Relaxed surfaces of NaHoP4O12 (P21/c)

Miller indices refer to the conventional cell with roughly a = 7.2 Å, b = 13.2 Å, c = 12.2 Å, beta = 126.3°. A slab's termination, or an adsorbate's site, needn't be the most stable one. Unless it was free, the lattice is the bulk crystal's, which may come from another functional.

A (011) slab (8 Ho, 8 Na, 96 O and 32 P atoms), relaxed in r2SCAN:
144
Lattice="7.1509 0 0 0.1167 16.1942 0 0 0 32.4829" pbc="T T F"
O 5.343 16.052 7.474
O 1.9 7.58 7.769
O 4.922 8.268 8.064
O 3.154 15.833 8.723
P 4.755 16.05 8.792
O 0.632 0.225 9.217
P 1.824 7.563 9.212
P 4.716 8.074 9.482
O 5.182 14.679 9.599
O 4.817 1.073 9.711
O 1.594 5.999 9.703
Na 6.943 2.136 9.838
P 2.015 15.979 9.809
O 5.37 6.634 9.929
O 3.209 7.854 9.997
O 0.837 8.441 9.963
O 5.642 12.212 10.164
O 1.922 14.426 10.243
O 1.805 3.632 10.537
O 5.214 9.137 10.463
O 6.781 4.747 10.604
Ho 7.092 10.264 10.716
P 5.434 13.606 10.696
P 1.213 4.998 10.823
O 1.236 12.145 10.85
O 2.412 0.598 10.983
Ho 3.67 2.393 11.107
O 4.391 4.622 11.148
P 5.521 5.623 11.104
Na 3.829 10.933 11.251
P 1.173 13.572 11.318
O 6.826 14.107 11.346
O 4.385 13.69 11.768
O 5.712 2.078 12.064
O 1.412 5.54 12.201
O 1.588 9.875 12.322
O 5.807 6.325 12.401
O 5.967 10.592 12.598
O 1.694 13.858 12.692
O 0.699 2.114 13.301
O 3.144 2.541 13.266
P 6.309 2.559 13.346
Na 3.683 5.398 13.472
O 3.092 11.528 13.534
P 1.921 10.599 13.587
O 6.199 4.001 13.662
P 6.234 11.29 13.893
Ho 3.652 13.801 13.907
O 5.232 15.608 13.929
P 1.923 2.748 14.111
O 0.657 11.401 14.124
O 5.721 12.67 14.064
Ho 0.177 5.939 14.161
O 2.231 7.124 14.181
Na 0.24 14.35 14.446
O 1.646 4.143 14.526
O 4.304 8.472 14.5
O 2.44 15.722 14.529
O 5.752 1.785 14.6
O 6.759 8.112 14.69
O 2.112 9.597 14.802
P 2.822 8.193 15.033
P 5.406 0.306 15.091
O 5.745 10.405 15.11
P 5.624 8.816 15.348
O 1.989 1.867 15.433
O 5.247 5.786 15.418
P 2.538 0.385 15.727
O 1.97 13.302 15.672
O 4.098 0.654 15.93
O 4.536 13.995 15.988
O 6.621 16.066 16.008
O 0.763 5.901 16.475
O 2.849 7.972 16.495
O 3.169 5.119 16.552
P 4.729 5.388 16.756
O 5.414 8.665 16.811
O 5.279 3.906 17.05
P 1.761 13.152 17.135
O 2.137 16.181 17.065
P 1.862 5.467 17.392
O 1.64 11.562 17.373
P 4.563 13.775 17.45
O 5.272 12.371 17.681
O 0.625 13.855 17.793
O 1.516 3.989 17.883
O 5.621 1.63 17.957
O 4.945 6.245 17.954
Na 7.144 7.618 18.037
O 3.081 13.496 17.983
O 5.154 14.843 18.302
Ho 7.207 16.028 18.322
P 5.344 3.025 18.372
O 1.664 9.298 18.419
O 6.728 10.566 18.359
O 2.153 6.36 18.554
Ho 3.733 8.167 18.576
P 1.15 10.678 18.59
O 1.068 1.772 18.821
O 4.293 10.439 18.949
P 5.464 11.369 18.896
Na 3.585 0.375 19.011
P 0.958 3.214 19.137
O 4.124 3.232 19.217
O 6.569 3.659 19.182
O 5.69 8.109 19.791
O 1.418 11.375 19.885
O 1.578 15.642 20.082
O 5.796 12.093 20.161
O 5.856 0.233 20.282
O 1.555 3.696 20.419
O 2.999 8.278 20.715
O 0.559 7.86 21.137
P 6.211 8.395 21.165
Na 3.556 11.034 21.232
O 2.876 1.151 21.334
P 1.747 0.15 21.379
Ho 3.598 3.381 21.376
O 4.856 5.175 21.5
O 6.148 9.823 21.633
P 6.054 0.775 21.66
P 1.951 8.361 21.787
Ho 0.292 11.704 21.767
O 0.487 1.026 21.879
O 5.463 2.141 21.946
O 2.17 12.831 22.02
O 5.463 7.542 22.24
O 1.742 9.755 22.319
O 6.547 13.527 22.52
O 4.176 14.114 22.486
Na 0.324 3.637 22.645
O 2.015 15.334 22.554
P 5.369 5.989 22.674
O 2.45 4.7 22.772
O 5.79 15.968 22.78
O 2.202 7.288 22.884
P 2.669 13.893 23.001
O 6.636 5.549 23.266
P 5.56 14.405 23.271
P 2.629 5.917 23.691
O 4.231 6.134 23.76
O 2.462 13.7 24.419
O 5.485 14.388 24.713
O 2.042 5.915 25.009

A (11-2) slab (8 Ho, 8 Na, 96 O and 32 P atoms), relaxed in r2SCAN with the first 50 atoms held:
144
Lattice="12.0959 0 0 -4.2965 14.1928 0 0 0 25.9056" pbc="T T F"
O 7.024 10.907 11.062
O 9.901 1.131 11.248
O 6.125 3.466 11.163
O 4.261 10.357 11.158
O -2.573 10.712 11.349
Ho 1.91 1.428 11.536
O -0.506 14.083 11.548
P 4.739 3.742 11.627
O 6.222 0.586 11.794
Na 5.568 8.452 11.826
Ho 7.958 2.167 11.861
O 3.853 2.581 11.886
O 1.966 11.205 11.907
P 8.222 10.467 12.024
O 9.486 6.748 12.104
O 1.809 8.2 12.069
Na -0.48 9.099 12.111
P 3.478 10.872 12.316
P -0.919 3.549 12.444
O -3.438 13.736 12.351
O 7.857 9.091 12.461
O 4.057 12.335 12.633
O 0.174 2.546 12.657
O 4.707 4.625 12.94
O 6.554 6.391 12.902
O 9.838 3.198 13.003
O -0.41 4.963 12.965
O 4.123 7.042 13.249
O 8.039 11.446 13.273
O 8.536 0.498 13.445
P 5.215 6.039 13.462
O 3.438 10.045 13.555
P -3.478 12.909 13.59
Na 4.777 0.489 13.795
O 2.488 1.389 13.837
O 6.907 2.84 13.801
P 3.874 13.314 13.881
O 0.444 7.008 14.019
Ho 8.435 7.421 14.044
O -1.966 12.576 13.999
Na 10.825 1.136 14.08
O -1.925 9.002 14.111
P -0.442 5.846 14.278
Ho 2.387 8.16 14.37
O 0.506 9.698 14.357
O 2.573 13.069 14.556
O -1.829 6.123 14.742
O 6.492 8.458 14.658
O 7.835 13.424 14.748
O 5.072 12.874 14.844
O 8.683 2.126 7.037
O 3.634 0.684 7.238
Na 2.397 2.621 7.672
O 2.584 9.109 7.733
O 7.523 6.909 7.794
O 0.031 9.761 8.09
P 8.992 2.093 8.452
O 2.561 4.832 8.538
O 8.545 9.222 8.51
P 3.452 0.162 8.61
P 1.367 9.352 8.566
P 7.608 8.046 8.736
O 10.152 0.99 8.751
O 9.854 3.564 8.776
O -0.977 12.841 8.81
O 5.826 11.284 8.891
Ho 4.433 9.615 9.035
O 8.302 11.971 9.136
O 6.201 8.516 9.209
Ho -1.924 10.704 9.199
Na 6.808 4.973 9.27
O 2.464 0.994 9.414
O 4.912 0.716 9.457
O 7.969 1.994 9.54
O 2.021 10.618 9.478
O 1.196 8.2 9.652
P 6.943 11.847 9.723
O 10.123 5.887 9.765
P 2.526 4.713 10.006
P 9.819 4.383 10.089
P 10.793 0.63 10.168
O 0.097 1.075 10.185
O 8.109 7.349 10.162
O 3.623 7.912 10.255
O -1.632 8.313 10.307
O 1.451 12.88 10.268
O 6.394 13.218 10.274
O 4.076 4.722 10.533
O 1.776 3.605 10.644
P 1.209 11.42 10.568
O 1.952 6.072 10.728
P 9.58 7.173 10.674
O -0.151 10.879 10.693
O 8.556 4.245 10.846
P 2.236 7.61 10.759
P 5.11 0.118 10.869
O -1.015 3.883 10.883
O 5.311 5.705 15.022
P -0.814 9.471 15.037
P 2.06 1.978 15.147
O 7.836 5.343 15.06
P 6.812 2.415 15.231
O 2.345 3.516 15.177
O 0.151 12.902 15.213
O 2.52 5.983 15.261
P -1.209 12.361 15.338
O 0.221 4.866 15.372
O 5.928 1.275 15.599
O 5.702 10.563 15.632
O -1.451 10.901 15.637
O 0.674 1.676 15.651
O 8.284 2.239 15.744
O 4.199 8.513 15.721
P 5.599 8.958 15.737
P 6.573 5.205 15.817
P 1.771 4.876 15.9
O 6.269 3.701 16.14
P 5.153 11.934 16.182
O 3.1 1.388 16.254
O 8.423 7.595 16.365
O -0.615 8.872 16.448
O -2.021 13.163 16.428
O 1.833 8.594 16.492
Na 9.585 4.615 16.636
O 10.191 1.072 16.697
Ho 1.924 13.077 16.706
O 3.794 11.81 16.77
Ho 7.663 14.166 16.87
O 6.27 12.497 17.015
O 6.538 6.024 17.129
O 0.977 10.941 17.095
P 8.784 1.542 17.17
O 6.24 8.598 17.154
P 2.929 0.236 17.339
P 0.844 9.426 17.296
O 7.848 0.366 17.395
O 1.736 4.756 17.368
P 7.4 7.495 17.454
O -0.031 14.02 17.816
O 8.869 2.679 18.111
O 1.712 0.479 18.173
Na 1.9 6.968 18.234
O 0.662 8.904 18.668
O 7.71 7.462 18.868

A (001) slab (8 Ho, 8 Na, 96 O and 32 P atoms), relaxed in r2SCAN with the first 74 atoms held:
144
Lattice="7.1509 0 0 0 12.9908 0 0 0 34.2266" pbc="T T F"
Ho 6.996 9.339 12.053
Ho 0.038 3.651 12.505
Na 3.523 9.39 12.875
O 5.411 10.865 13.091
O 1.479 7.936 13.177
O 5.145 2.761 13.318
O 2.067 4.559 13.272
O 5.091 0.278 13.586
O 5.857 8.22 13.739
O 0.898 10.535 13.692
O 3.036 1.662 13.861
P 4.602 1.677 14.183
O 0.621 2.177 14.238
O 6.617 5.049 14.249
P 5.199 11.802 14.229
O 4.154 5.446 14.26
O 1.524 12.831 14.29
P 2.65 4.999 14.568
P 1.761 7.84 14.64
P 1.756 1.345 14.752
P 0.867 11.494 14.824
O 1.993 6.336 15.102
O 4.051 11.544 15.143
O 6.514 11.942 15.132
P 5.469 5.307 15.163
P 6.066 8.172 15.209
O 2.896 8.673 15.154
O 0.481 8.157 15.531
O 4.811 1.724 15.653
O 2.619 4.04 15.7
O 5.577 6.774 15.806
O 5.523 9.256 16.074
O 1.45 11.054 16.12
O 2.038 1.441 16.215
O 5.257 4.369 16.301
Na 7.145 2.894 16.517
Ho 3.479 10.147 16.887
Ho 3.672 2.844 17.339
Na 0.006 10.097 17.71
O 1.893 8.622 17.926
O 5.113 11.55 18.012
O 5.701 1.937 18.106
O 1.628 3.734 18.152
O 1.573 6.217 18.421
O 4.532 8.951 18.527
O 2.34 11.266 18.574
O 6.67 4.833 18.695
P 1.085 4.818 19.017
O 0.637 1.049 19.095
O 3.1 1.447 19.084
O 4.255 4.318 19.073
O 5.158 6.655 19.124
P 1.682 7.684 19.064
P 6.284 1.497 19.403
P 5.395 11.646 19.475
P 5.39 5.151 19.586
P 4.501 7.992 19.659
O 5.627 0.16 19.937
P 1.952 1.189 19.998
O 2.997 7.544 19.967
O 0.534 7.942 19.977
O 6.53 10.814 19.988
P 2.548 11.314 20.044
O 4.115 11.329 20.366
O 6.253 2.456 20.534
O 1.294 4.771 20.488
O 2.06 12.713 20.64
O 2.005 10.23 20.909
O 5.672 5.054 21.05
O 5.083 8.432 20.955
O 1.74 2.126 21.136
Na 3.628 3.601 21.351
Ho 7.113 9.339 21.722
Ho 0.155 3.651 22.174
Na 7.073 10.198 8.123
O 1.475 8.594 8.192
Ho 3.591 2.789 8.25
O 1.647 3.792 8.266
O 5.353 11.826 8.312
O 5.522 1.82 8.476
O 4.774 8.994 8.693
O 1.543 6.186 8.752
O 1.871 11.468 8.867
O 6.624 4.786 8.969
P 1.056 4.793 9.243
O 5.157 6.667 9.398
P 1.557 7.718 9.364
O 0.51 1.056 9.522
O 4.242 4.373 9.452
O 2.933 1.477 9.698
P 6.136 1.452 9.808
P 4.521 8.115 9.836
P 5.318 11.679 9.774
P 5.419 5.239 9.919
O 2.998 7.674 10.06
P 2.33 11.288 10.247
O 5.494 0.181 10.446
O 6.366 10.829 10.429
O 3.919 11.318 10.436
O 0.536 7.79 10.454
P 1.732 1.099 10.553
O 1.293 4.537 10.688
O 6.08 2.534 10.825
O 1.889 10.176 11.144
O 1.928 12.652 11.106
O 5.002 8.451 11.215
O 5.701 5.121 11.373
O 1.486 2.035 11.671
Na 3.544 3.661 11.781
Na 3.607 9.33 22.446
O 5.665 10.956 22.555
O 1.45 7.87 22.853
O 2.149 4.54 23.011
O 5.223 0.339 23.121
O 5.262 2.815 23.083
O 1.071 10.457 23.402
O 5.857 8.454 23.538
P 5.419 11.891 23.673
O 3.232 1.673 23.791
O 0.785 2.161 23.797
O 6.615 5.201 23.772
O 1.657 12.81 23.78
P 4.821 1.703 23.979
O 4.153 5.317 24.167
P 1.732 7.752 24.308
P 2.63 4.876 24.391
P 1.015 11.538 24.418
P 1.833 1.312 24.453
O 4.218 11.514 24.529
O 6.641 11.935 24.704
O 1.994 6.324 24.829
O 2.909 8.617 24.774
P 5.594 5.273 24.863
P 6.094 8.198 24.984
O 0.526 8.205 25.258
O 5.28 1.523 25.36
O 2.377 3.997 25.534
O 5.608 6.805 25.475
O 1.629 11.171 25.751
O 1.798 1.165 25.914
O 5.676 4.397 26.035
O 5.504 9.199 25.96
Ho 3.56 10.202 25.976
Na 0.078 2.793 26.104
